Relaxed structures from a DFT study of these cases:
- bis(ethylcyclopentadienyl)ruthenium adsorbed on a full inhibitor layer of 1,3-dimethylimidazol-2-ylidene (bound by IMe → C5H7N2* + ½ H2; 3.4 per nm²) on bare TiN(100)
- the reaction Ru(EtCp)2 → C14H17Ru* + H* (by C-H scission, on the surface's metal atoms; Ru(EtCp)2 = bis(ethylcyclopentadienyl)ruthenium) at a full inhibitor layer of 1,3-dimethylimidazol-2-ylidene (bound by IMe → C5H7N2* + ½ H2; 3.4 per nm²) on bare TiN(100)
- bis(ethylcyclopentadienyl)ruthenium adsorbed on a full inhibitor layer of 1,3-dimethylimidazol-2-ylidene (bound by IMe → C5H7N2* + ½ H2; 3.4 per nm²), less one molecule per cell, on bare TiN(100)
- the reaction Ru(EtCp)2 → C14H17Ru* + H* (by C-H scission, on the surface's metal atoms; Ru(EtCp)2 = bis(ethylcyclopentadienyl)ruthenium) at a full inhibitor layer of 1,3-dimethylimidazol-2-ylidene (bound by IMe → C5H7N2* + ½ H2; 3.4 per nm²), less one molecule per cell, on bare TiN(100)

They can include metastable forms and reference structures, such as a clean host or a free molecule. Learned potentials proposed many of the starting structures, and made any amorphous part.

A slab (C44H60N92RuTi80), relaxed in r2SCAN+rVV10 with the first 80 atoms held:
277
Lattice="13.3585 0 0 0 13.3585 0 0 0 30" pbc="T T F"
N 0 0 6
N 6.679 0 6
Ti 4.676 0.668 6
Ti 11.355 0.668 6
N 2.672 1.336 6
N 9.351 1.336 6
Ti 0.668 2.004 6
Ti 7.347 2.004 6
N 5.343 2.672 6
N 12.023 2.672 6
Ti 3.34 3.34 6
Ti 10.019 3.34 6
N 1.336 4.008 6
N 8.015 4.008 6
Ti 6.011 4.676 6
Ti 12.691 4.676 6
N 4.008 5.343 6
N 10.687 5.343 6
Ti 2.004 6.011 6
Ti 8.683 6.011 6
N 0 6.679 6
N 6.679 6.679 6
Ti 4.676 7.347 6
Ti 11.355 7.347 6
N 2.672 8.015 6
N 9.351 8.015 6
Ti 0.668 8.683 6
Ti 7.347 8.683 6
N 5.343 9.351 6
N 12.023 9.351 6
Ti 3.34 10.019 6
Ti 10.019 10.019 6
N 1.336 10.687 6
N 8.015 10.687 6
Ti 6.011 11.355 6
Ti 12.691 11.355 6
N 4.008 12.023 6
N 10.687 12.023 6
Ti 2.004 12.691 6
Ti 8.683 12.691 6
Ti 0 0 8.112
Ti 6.679 0 8.112
N 4.676 0.668 8.112
N 11.355 0.668 8.112
Ti 2.672 1.336 8.112
Ti 9.351 1.336 8.112
N 0.668 2.004 8.112
N 7.347 2.004 8.112
Ti 5.343 2.672 8.112
Ti 12.023 2.672 8.112
N 3.34 3.34 8.112
N 10.019 3.34 8.112
Ti 1.336 4.008 8.112
Ti 8.015 4.008 8.112
N 6.011 4.676 8.112
N 12.691 4.676 8.112
Ti 4.008 5.343 8.112
Ti 10.687 5.343 8.112
N 2.004 6.011 8.112
N 8.683 6.011 8.112
Ti 0 6.679 8.112
Ti 6.679 6.679 8.112
N 4.676 7.347 8.112
N 11.355 7.347 8.112
Ti 2.672 8.015 8.112
Ti 9.351 8.015 8.112
N 0.668 8.683 8.112
N 7.347 8.683 8.112
Ti 5.343 9.351 8.112
Ti 12.023 9.351 8.112
N 3.34 10.019 8.112
N 10.019 10.019 8.112
Ti 1.336 10.687 8.112
Ti 8.015 10.687 8.112
N 6.011 11.355 8.112
N 12.691 11.355 8.112
Ti 4.008 12.023 8.112
Ti 10.687 12.023 8.112
N 2.004 12.691 8.112
N 8.683 12.691 8.112
Ti 4.697 0.649 10.235
Ti 11.379 0.652 10.247
N 2.669 1.331 10.244
N 9.348 1.335 10.234
Ti 7.308 1.996 10.229
N 5.332 2.669 10.246
N 12.021 2.663 10.234
Ti 10.048 3.334 10.224
Ti 3.351 3.355 10.241
N 1.34 3.997 10.243
N 8.01 4.004 10.235
Ti 12.708 4.645 10.213
Ti 5.98 4.678 10.248
N 4.006 5.345 10.243
N 10.682 5.346 10.237
Ti 2.02 5.973 10.232
Ti 8.643 6.024 10.229
N 0.009 6.682 10.232
N 6.676 6.682 10.24
Ti 4.703 7.333 10.249
Ti 11.353 7.345 10.216
N 2.681 8.013 10.239
N 9.346 8.025 10.238
Ti 0.682 8.721 10.224
Ti 7.328 8.7 10.246
N 5.345 9.349 10.245
N 12.022 9.358 10.23
Ti 3.366 10.043 10.235
Ti 10.012 10.052 10.234
N 1.343 10.688 10.24
N 8.013 10.689 10.237
Ti 12.698 11.377 10.246
N 4.008 12.026 10.241
N 10.689 12.03 10.239
Ti 1.987 12.661 10.25
Ti 8.673 12.678 10.237
N 6.685 13.354 10.246
N 0.007 0.005 10.257
Ti 0.64 2.014 10.255
Ti 6.017 11.359 10.251
Ti 2.671 1.33 12.218
Ti 9.349 1.345 12.212
Ti 8.018 4.016 12.214
Ti 10.682 5.356 12.216
Ti -0.001 6.683 12.205
Ti 2.666 8.009 12.213
Ti 9.36 8.015 12.222
Ti 12.03 9.344 12.214
N 4.67 0.662 12.349
N 3.315 3.318 12.332
N 12.676 4.705 12.304
N 4.655 7.341 12.341
N 7.369 8.69 12.347
N 3.352 9.998 12.324
N 6.011 11.352 12.341
N 8.702 12.713 12.314
Ti 6.679 0.001 12.416
Ti 13.343 0.004 12.416
N 11.336 0.682 12.351
N 0.675 2 12.367
N 7.357 2.018 12.37
Ti 5.347 2.674 12.417
Ti 12.01 2.689 12.37
N 10.002 3.356 12.366
Ti 1.306 4.003 12.42
N 6.025 4.665 12.353
Ti 3.999 5.322 12.383
N 1.989 6.023 12.36
N 8.695 6.012 12.386
Ti 6.683 6.684 12.377
N 11.361 7.349 12.404
N 0.67 8.668 12.371
Ti 5.352 9.329 12.421
N 10.036 10.005 12.36
Ti 1.348 10.689 12.376
Ti 8.04 10.702 12.366
N 12.693 11.337 12.35
Ti 4.01 12.005 12.412
Ti 10.706 12.028 12.406
N 2.006 12.706 12.351
H 10.156 1.143 14.609
C 5.079 2.713 14.635
C 12.141 2.937 14.584
C 0.995 4.141 14.624
C 4.039 5.015 14.619
C 6.549 6.909 14.615
H 3.429 7.567 14.582
C 5.381 9.146 14.633
C 1.681 10.707 14.599
C 7.978 10.966 14.586
C 3.869 11.949 14.614
C 10.809 12.05 14.622
C 6.919 13.26 14.619
H 1.783 1.439 14.663
H 7.181 4.27 14.676
H 8.526 8.235 14.716
H 12.47 10.072 14.677
C 13.042 13.241 14.69
H 7.623 0.698 14.895
H 4.422 1.864 14.864
H 0.943 5.214 14.85
H 3.79 12.997 14.913
H 9.238 2.616 15.031
H 13.167 8.458 14.981
H 10.075 9.076 15.001
H 4.372 9.247 15.038
H 5.936 10.004 15.007
H 10.741 11.02 14.985
H 9.92 12.547 15.023
H 5.976 0.136 15.121
H 8.74 5.049 15.1
H 4.794 11.572 15.051
H 6.014 2.513 15.173
N 13.16 3.548 15.236
H 1.856 3.756 15.177
H 1.858 6.982 15.2
N 2.772 11.206 15.236
N 7.424 12.025 15.23
N 4.468 3.895 15.258
N 5.985 7.963 15.259
N 11.967 12.654 15.284
C 10.01 1.919 15.362
C 7.712 4.864 15.424
C 2.924 7.084 15.418
C 9.078 8.882 15.403
C 13.041 9.467 15.384
N 11.271 2.592 15.576
N 3.54 5.794 15.621
N 7.001 6.109 15.624
N 0.961 10.11 15.59
N 8.359 10.125 15.59
N 0.432 0.315 15.749
C 1.671 1.052 15.675
H 2.513 0.415 15.94
H 11.39 7.079 16.078
H 9.696 1.433 16.286
H 3.065 7.707 16.302
H 12.502 9.42 16.331
H 1.629 1.903 16.356
H 7.717 4.305 16.361
H 9.171 8.377 16.365
C 12.929 3.578 16.597
C 4.221 3.975 16.615
C 6.086 7.817 16.628
C 2.735 10.903 16.584
C 7.439 11.833 16.596
C 12.057 12.715 16.661
C 11.737 2.975 16.815
C 3.631 5.173 16.846
C 1.593 10.207 16.811
C 8.026 10.634 16.826
C 6.73 6.648 16.863
C 11.731 6.731 17.043
C 13.21 13.356 16.955
H 0.509 7.391 17.091
H 3.524 11.211 17.249
H 4.497 3.178 17.284
H 0.267 4.041 17.274
H 5.689 8.559 17.3
H 11.279 12.325 17.294
H 7.03 12.564 17.272
C 13.045 6.891 17.578
H 11.193 2.775 17.722
H 1.173 9.782 17.708
H 8.21 10.1 17.739
H 10.51 10.294 17.737
H 3.302 5.645 17.757
H 6.987 6.144 17.78
H 0.298 0.274 17.895
H 9.927 5.703 17.87
C 10.959 5.998 17.991
H 2.242 7.514 18.687
C 10.766 9.853 18.688
C 13.097 6.259 18.862
Ru 11.609 7.855 18.92
H 12.873 10.528 18.994
C 11.799 5.703 19.108
H 8.885 8.785 19.288
H 1.493 5.213 19.428
C 12.025 9.963 19.351
C 9.904 9.062 19.511
C 0.944 6.114 19.735
C 1.884 7.314 19.699
H 11.517 5.147 19.991
H 1.368 8.211 20.045
H 2.758 7.148 20.332
C 11.94 9.234 20.576
H 9.294 6.242 20.691
C 10.627 8.67 20.684
H 0.616 5.931 20.763
H 8.095 7.462 21.12
H 12.722 9.135 21.315
C 8.974 6.925 21.481
C 10.1 7.885 21.844
H 8.668 6.337 22.347
H 10.929 7.334 22.298
H 9.744 8.585 22.611

A slab (C44H60N92RuTi80), relaxed in r2SCAN+rVV10 with the first 80 atoms held:
277
Lattice="13.3585 0 0 0 13.3585 0 0 0 30" pbc="T T F"
N 0 0 6
N 6.679 0 6
Ti 4.676 0.668 6
Ti 11.355 0.668 6
N 2.672 1.336 6
N 9.351 1.336 6
Ti 0.668 2.004 6
Ti 7.347 2.004 6
N 5.343 2.672 6
N 12.023 2.672 6
Ti 3.34 3.34 6
Ti 10.019 3.34 6
N 1.336 4.008 6
N 8.015 4.008 6
Ti 6.011 4.676 6
Ti 12.691 4.676 6
N 4.008 5.343 6
N 10.687 5.343 6
Ti 2.004 6.011 6
Ti 8.683 6.011 6
N 0 6.679 6
N 6.679 6.679 6
Ti 4.676 7.347 6
Ti 11.355 7.347 6
N 2.672 8.015 6
N 9.351 8.015 6
Ti 0.668 8.683 6
Ti 7.347 8.683 6
N 5.343 9.351 6
N 12.023 9.351 6
Ti 3.34 10.019 6
Ti 10.019 10.019 6
N 1.336 10.687 6
N 8.015 10.687 6
Ti 6.011 11.355 6
Ti 12.691 11.355 6
N 4.008 12.023 6
N 10.687 12.023 6
Ti 2.004 12.691 6
Ti 8.683 12.691 6
Ti 0 0 8.112
Ti 6.679 0 8.112
N 4.676 0.668 8.112
N 11.355 0.668 8.112
Ti 2.672 1.336 8.112
Ti 9.351 1.336 8.112
N 0.668 2.004 8.112
N 7.347 2.004 8.112
Ti 5.343 2.672 8.112
Ti 12.023 2.672 8.112
N 3.34 3.34 8.112
N 10.019 3.34 8.112
Ti 1.336 4.008 8.112
Ti 8.015 4.008 8.112
N 6.011 4.676 8.112
N 12.691 4.676 8.112
Ti 4.008 5.343 8.112
Ti 10.687 5.343 8.112
N 2.004 6.011 8.112
N 8.683 6.011 8.112
Ti 0 6.679 8.112
Ti 6.679 6.679 8.112
N 4.676 7.347 8.112
N 11.355 7.347 8.112
Ti 2.672 8.015 8.112
Ti 9.351 8.015 8.112
N 0.668 8.683 8.112
N 7.347 8.683 8.112
Ti 5.343 9.351 8.112
Ti 12.023 9.351 8.112
N 3.34 10.019 8.112
N 10.019 10.019 8.112
Ti 1.336 10.687 8.112
Ti 8.015 10.687 8.112
N 6.011 11.355 8.112
N 12.691 11.355 8.112
Ti 4.008 12.023 8.112
Ti 10.687 12.023 8.112
N 2.004 12.691 8.112
N 8.683 12.691 8.112
Ti 4.698 0.649 10.236
Ti 11.379 0.652 10.246
N 2.669 1.331 10.244
N 9.348 1.335 10.233
Ti 7.307 1.996 10.23
N 5.332 2.669 10.246
N 12.021 2.663 10.234
Ti 10.048 3.334 10.224
Ti 3.351 3.355 10.242
N 1.339 3.997 10.244
N 8.01 4.004 10.234
Ti 12.708 4.645 10.213
Ti 5.98 4.678 10.248
N 4.006 5.345 10.243
N 10.682 5.346 10.236
Ti 2.02 5.973 10.232
Ti 8.643 6.024 10.229
N 0.009 6.682 10.231
N 6.676 6.682 10.24
Ti 4.703 7.333 10.249
Ti 11.353 7.345 10.216
N 2.681 8.013 10.238
N 9.346 8.025 10.237
Ti 0.683 8.721 10.224
Ti 7.328 8.7 10.246
N 5.345 9.349 10.246
N 12.022 9.359 10.23
Ti 3.366 10.043 10.235
Ti 10.012 10.052 10.233
N 1.343 10.688 10.24
N 8.013 10.688 10.237
Ti 12.698 11.377 10.246
N 4.008 12.026 10.242
N 10.689 12.03 10.239
Ti 1.987 12.662 10.25
Ti 8.673 12.678 10.237
N 6.685 13.354 10.247
N 0.007 0.005 10.256
Ti 0.64 2.014 10.255
Ti 6.017 11.359 10.252
Ti 2.67 1.33 12.22
Ti 9.348 1.345 12.211
Ti 8.017 4.016 12.214
Ti 10.682 5.355 12.215
Ti 13.357 6.683 12.204
Ti 2.666 8.009 12.214
Ti 9.361 8.015 12.222
Ti 12.03 9.344 12.213
N 4.67 0.662 12.35
N 3.315 3.318 12.333
N 12.675 4.706 12.302
N 4.655 7.342 12.341
N 7.369 8.69 12.346
N 3.352 9.998 12.325
N 12.693 11.337 12.35
N 6.011 11.352 12.341
N 8.702 12.713 12.314
Ti 6.68 0 12.418
Ti 13.342 0.003 12.413
N 11.336 0.682 12.35
N 0.675 2 12.368
N 7.357 2.018 12.371
Ti 5.346 2.673 12.418
Ti 12.011 2.689 12.37
N 10.001 3.356 12.365
Ti 1.307 4.005 12.42
N 6.024 4.665 12.353
Ti 3.999 5.322 12.382
N 1.99 6.023 12.359
N 8.695 6.012 12.386
Ti 6.683 6.683 12.376
N 11.361 7.349 12.403
N 0.67 8.669 12.372
Ti 5.352 9.329 12.421
N 10.036 10.005 12.36
Ti 1.349 10.689 12.376
Ti 8.04 10.701 12.365
Ti 4.01 12.006 12.412
Ti 10.705 12.027 12.406
N 2.006 12.706 12.351
H 10.164 1.146 14.608
C 5.076 2.712 14.636
C 12.137 2.945 14.586
C 0.982 4.166 14.625
C 4.039 5.016 14.618
C 6.55 6.906 14.614
H 3.433 7.569 14.579
C 5.385 9.145 14.634
C 1.686 10.709 14.6
C 7.983 10.962 14.585
C 3.878 11.946 14.614
C 10.81 12.05 14.623
C 6.923 13.255 14.623
H 1.715 1.542 14.653
H 7.177 4.262 14.68
H 8.527 8.233 14.706
H 12.478 10.078 14.67
C 13.038 13.249 14.681
H 0.917 5.243 14.83
H 7.626 0.695 14.9
H 4.417 1.864 14.863
H 3.815 12.992 14.927
H 9.227 2.607 15.032
H 13.164 8.464 14.997
H 10.081 9.066 14.996
H 4.377 9.25 15.042
H 5.945 10 15.006
H 10.746 11.022 14.99
H 4.8 11.554 15.042
H 9.922 12.547 15.024
H 5.98 0.128 15.126
H 8.736 5.047 15.088
H 6.01 2.511 15.175
N 13.146 3.573 15.237
H 1.839 3.799 15.197
H 1.861 6.99 15.203
N 2.776 11.209 15.237
N 7.432 12.02 15.232
N 4.465 3.896 15.257
N 5.986 7.96 15.259
N 11.968 12.661 15.28
C 10.008 1.919 15.361
C 7.712 4.86 15.422
C 2.928 7.089 15.416
C 9.083 8.874 15.395
C 13.041 9.478 15.387
C 1.658 1.089 15.643
N 11.261 2.607 15.576
N 3.541 5.797 15.62
N 7 6.104 15.622
N 0.964 10.117 15.592
N 8.367 10.119 15.587
N 0.424 0.343 15.733
H 2.514 0.443 15.825
H 11.425 7.086 16.164
H 9.701 1.429 16.285
H 3.075 7.711 16.3
H 12.498 9.445 16.332
H 1.647 1.893 16.378
H 7.727 4.305 16.36
H 9.169 8.365 16.356
C 12.903 3.622 16.595
C 4.218 3.977 16.615
C 6.085 7.813 16.627
C 2.738 10.911 16.585
C 7.453 11.827 16.598
C 12.058 12.737 16.657
C 11.713 3.014 16.812
C 3.63 5.176 16.845
C 1.594 10.218 16.814
C 8.04 10.627 16.824
C 13.206 0.033 16.944
C 6.728 6.642 16.861
C 11.79 6.76 17.127
H 0.56 7.451 17.125
H 4.493 3.18 17.285
H 0.23 4.101 17.273
H 5.688 8.554 17.3
H 3.526 11.221 17.25
H 11.284 12.35 17.295
H 7.046 12.556 17.277
C 13.112 6.947 17.635
H 11.164 2.824 17.718
H 1.173 9.795 17.711
H 8.229 10.091 17.736
H 10.533 10.295 17.742
H 3.303 5.649 17.756
H 6.983 6.138 17.778
H 0.291 0.326 17.88
H 10.015 5.727 18.01
C 11.047 6.033 18.104
H 2.34 7.591 18.671
C 10.809 9.888 18.703
C 13.197 6.337 18.928
Ru 11.685 7.915 18.977
H 12.911 10.598 18.956
C 11.912 5.769 19.209
C 12.076 10.035 19.344
H 8.953 8.811 19.359
H 1.607 5.317 19.495
C 9.97 9.11 19.562
C 1.994 7.427 19.693
C 1.061 6.225 19.784
H 1.475 8.334 20.011
H 11.654 5.232 20.11
H 2.874 7.289 20.323
C 12.018 9.341 20.591
C 10.715 8.764 20.735
H 0.751 6.074 20.822
H 9.448 6.294 20.857
H 8.222 7.507 21.224
H 12.813 9.269 21.319
C 9.112 7.008 21.611
C 10.215 8.01 21.928
H 11.06 7.498 22.397
H 8.817 6.457 22.505
H 9.846 8.73 22.669

A slab (C44H60N92RuTi80), relaxed in r2SCAN+rVV10 with the first 80 atoms held:
277
Lattice="13.3585 0 0 0 13.3585 0 0 0 30" pbc="T T F"
N 0 0 6
N 6.679 0 6
Ti 4.676 0.668 6
Ti 11.355 0.668 6
N 2.672 1.336 6
N 9.351 1.336 6
Ti 0.668 2.004 6
Ti 7.347 2.004 6
N 5.343 2.672 6
N 12.023 2.672 6
Ti 3.34 3.34 6
Ti 10.019 3.34 6
N 1.336 4.008 6
N 8.015 4.008 6
Ti 6.011 4.676 6
Ti 12.691 4.676 6
N 4.008 5.343 6
N 10.687 5.343 6
Ti 2.004 6.011 6
Ti 8.683 6.011 6
N 0 6.679 6
N 6.679 6.679 6
Ti 4.676 7.347 6
Ti 11.355 7.347 6
N 2.672 8.015 6
N 9.351 8.015 6
Ti 0.668 8.683 6
Ti 7.347 8.683 6
N 5.343 9.351 6
N 12.023 9.351 6
Ti 3.34 10.019 6
Ti 10.019 10.019 6
N 1.336 10.687 6
N 8.015 10.687 6
Ti 6.011 11.355 6
Ti 12.691 11.355 6
N 4.008 12.023 6
N 10.687 12.023 6
Ti 2.004 12.691 6
Ti 8.683 12.691 6
Ti 0 0 8.112
Ti 6.679 0 8.112
N 4.676 0.668 8.112
N 11.355 0.668 8.112
Ti 2.672 1.336 8.112
Ti 9.351 1.336 8.112
N 0.668 2.004 8.112
N 7.347 2.004 8.112
Ti 5.343 2.672 8.112
Ti 12.023 2.672 8.112
N 3.34 3.34 8.112
N 10.019 3.34 8.112
Ti 1.336 4.008 8.112
Ti 8.015 4.008 8.112
N 6.011 4.676 8.112
N 12.691 4.676 8.112
Ti 4.008 5.343 8.112
Ti 10.687 5.343 8.112
N 2.004 6.011 8.112
N 8.683 6.011 8.112
Ti 0 6.679 8.112
Ti 6.679 6.679 8.112
N 4.676 7.347 8.112
N 11.355 7.347 8.112
Ti 2.672 8.015 8.112
Ti 9.351 8.015 8.112
N 0.668 8.683 8.112
N 7.347 8.683 8.112
Ti 5.343 9.351 8.112
Ti 12.023 9.351 8.112
N 3.34 10.019 8.112
N 10.019 10.019 8.112
Ti 1.336 10.687 8.112
Ti 8.015 10.687 8.112
N 6.011 11.355 8.112
N 12.691 11.355 8.112
Ti 4.008 12.023 8.112
Ti 10.687 12.023 8.112
N 2.004 12.691 8.112
N 8.683 12.691 8.112
Ti 4.699 0.643 10.23
Ti 11.376 0.651 10.244
N 2.67 1.333 10.235
N 9.347 1.337 10.228
Ti 0.626 1.993 10.249
Ti 7.305 1.999 10.23
N 5.337 2.667 10.24
N 12.023 2.672 10.239
Ti 10.056 3.333 10.226
Ti 3.376 3.357 10.233
N 1.342 3.998 10.225
N 8.014 4.004 10.231
Ti 5.987 4.681 10.246
Ti 12.701 4.687 10.231
N 10.68 5.348 10.24
Ti 8.648 6.025 10.228
N 0.006 6.684 10.246
N 6.675 6.682 10.234
Ti 11.39 7.335 10.222
N 2.678 8.016 10.245
N 9.353 8.023 10.238
Ti 0.668 8.69 10.236
Ti 7.321 8.699 10.239
N 5.341 9.346 10.246
N 12.021 9.36 10.235
Ti 3.36 10.038 10.238
Ti 10.009 10.05 10.232
N 1.341 10.681 10.24
N 8.013 10.688 10.234
Ti 6.018 11.357 10.249
Ti 12.704 11.381 10.246
N 4.009 12.022 10.24
N 10.687 12.029 10.233
Ti 1.993 12.664 10.243
Ti 8.671 12.679 10.233
N 6.685 13.353 10.246
N 0.006 0 10.258
N 3.997 5.349 10.256
Ti 1.987 6.009 10.252
Ti 4.697 7.324 10.253
Ti 2.673 1.32 12.2
Ti 9.349 1.351 12.204
Ti 1.332 4.011 12.219
Ti 8.014 4.017 12.209
Ti 10.681 5.35 12.223
Ti 2.654 8.007 12.226
Ti 9.356 8.019 12.214
Ti 12.031 9.352 12.22
N 4.671 0.657 12.342
N 11.338 0.686 12.344
N 3.316 3.318 12.33
N 12.687 4.69 12.339
N 4.653 7.338 12.348
N 7.368 8.687 12.338
N 3.351 9.995 12.327
N 6.013 11.348 12.335
N 12.689 11.346 12.346
N 8.694 12.715 12.304
Ti 6.685 0 12.419
Ti 13.341 0.002 12.423
N 0.682 2.001 12.361
N 7.359 2.017 12.369
Ti 5.336 2.673 12.407
Ti 12.022 2.68 12.375
N 10.004 3.356 12.363
N 6.022 4.663 12.358
Ti 4.009 5.323 12.408
N 1.992 6.011 12.382
N 8.697 6.011 12.38
Ti 6.685 6.676 12.367
N 11.34 7.357 12.375
N 0.666 8.686 12.351
Ti 5.355 9.32 12.423
N 10.033 10.01 12.36
Ti 1.358 10.715 12.372
Ti 8.032 10.698 12.36
Ti 4.022 12.001 12.412
Ti 10.694 12.038 12.387
N 2.011 12.709 12.352
Ti 13.318 6.677 12.486
H 1.485 2.806 14.448
H 1.012 4.546 14.366
H 12.544 10.543 14.491
H 9.97 1.182 14.562
C 5.057 2.659 14.617
C 12.07 2.856 14.649
H 7.166 4.219 14.625
C 6.583 6.872 14.59
H 8.579 8.28 14.619
C 5.44 9.115 14.632
C 1.689 10.766 14.588
C 7.98 10.95 14.58
C 3.936 11.87 14.615
C 10.695 12.183 14.587
C 6.909 13.234 14.635
H 9.112 2.738 14.743
C 4.045 4.985 14.693
C 13.307 6.741 14.729
H 3.243 7.453 14.667
C 12.992 13.232 14.728
H 2.113 0.631 14.789
H 4.387 1.812 14.819
H 7.572 0.699 14.931
H 0.426 7.717 14.861
H 9.786 12.685 14.922
C 1.054 3.645 14.986
H 10.142 9.071 14.991
H 4.421 9.181 15.018
H 5.971 9.977 15.029
H 10.619 11.171 14.994
H 4.865 11.454 14.999
H 3.887 12.896 14.995
H 5.951 0.065 15.126
H 8.742 4.968 15.06
H 0.71 6.05 15.089
C 9.788 2.032 15.22
H 5.987 2.428 15.151
N 6.064 7.94 15.246
N 2.835 11.123 15.219
N 7.463 12.016 15.243
N 4.472 3.83 15.283
H 11.261 7.218 15.348
C 9.128 8.88 15.349
H 12.636 8.952 15.301
N 11.817 12.815 15.278
N 13.08 3.309 15.445
C 7.709 4.797 15.378
C 12.846 10.011 15.391
N 11.062 2.64 15.538
N 7.025 6.052 15.587
N 8.425 10.124 15.57
N 0.897 10.274 15.579
H 11.755 5.583 15.705
C 12.111 6.617 15.69
C 3.12 7.098 15.688
N 0.385 0.202 15.825
C 1.758 0.642 15.818
H 1.681 3.884 15.845
N 3.625 5.744 15.751
H 2.072 7.14 15.972
H 9.341 1.648 16.137
H 1.852 1.641 16.244
H 12.297 10.419 16.236
H 7.702 4.229 16.309
H 9.165 8.319 16.283
H 3.7 7.737 16.351
H 2.366 13.31 16.4
C 6.194 7.79 16.613
C 2.768 10.815 16.565
C 7.586 11.852 16.608
C 4.307 3.876 16.651
C 11.844 12.89 16.656
C 11.423 2.962 16.826
C 12.705 3.383 16.769
C 6.794 6.594 16.831
C 1.541 10.284 16.798
C 8.199 10.659 16.818
C 3.773 5.085 16.951
C 13.064 13.354 17.004
C 12.489 7.066 17.087
H 3.595 11.013 17.227
H 10.995 12.588 17.248
H 4.596 3.05 17.279
H 5.843 8.544 17.298
H 7.222 12.593 17.299
H 0.007 3.732 17.543
H 11.153 8.817 17.48
H 0.851 5.731 17.593
H 10.748 2.831 17.652
H 7.045 6.073 17.739
H 1.075 9.914 17.695
H 8.475 10.144 17.723
C 11.988 8.209 17.796
H 3.521 5.546 17.892
C 0.231 6.573 17.862
H 0.148 0.204 17.964
H 9.524 4.965 18.3
H 8.547 7.523 18.644
C 0.433 7.416 18.998
C 12.791 8.439 18.959
C 10.058 5.258 19.194
Ru 11.814 6.534 19.156
H 11.582 3.623 19.468
H 1.2 7.304 19.749
C 8.717 7.446 19.721
H 12.669 9.238 19.676
C 11.147 4.554 19.798
H 9.929 9.231 19.87
C 9.803 6.443 19.965
H 8.19 9.518 20.068
H 7.779 7.068 20.151
C 9.006 8.828 20.291
C 11.569 5.293 20.942
C 10.742 6.45 21.048
H 9.119 8.8 21.377
H 12.375 5.026 21.608
H 10.827 7.215 21.804
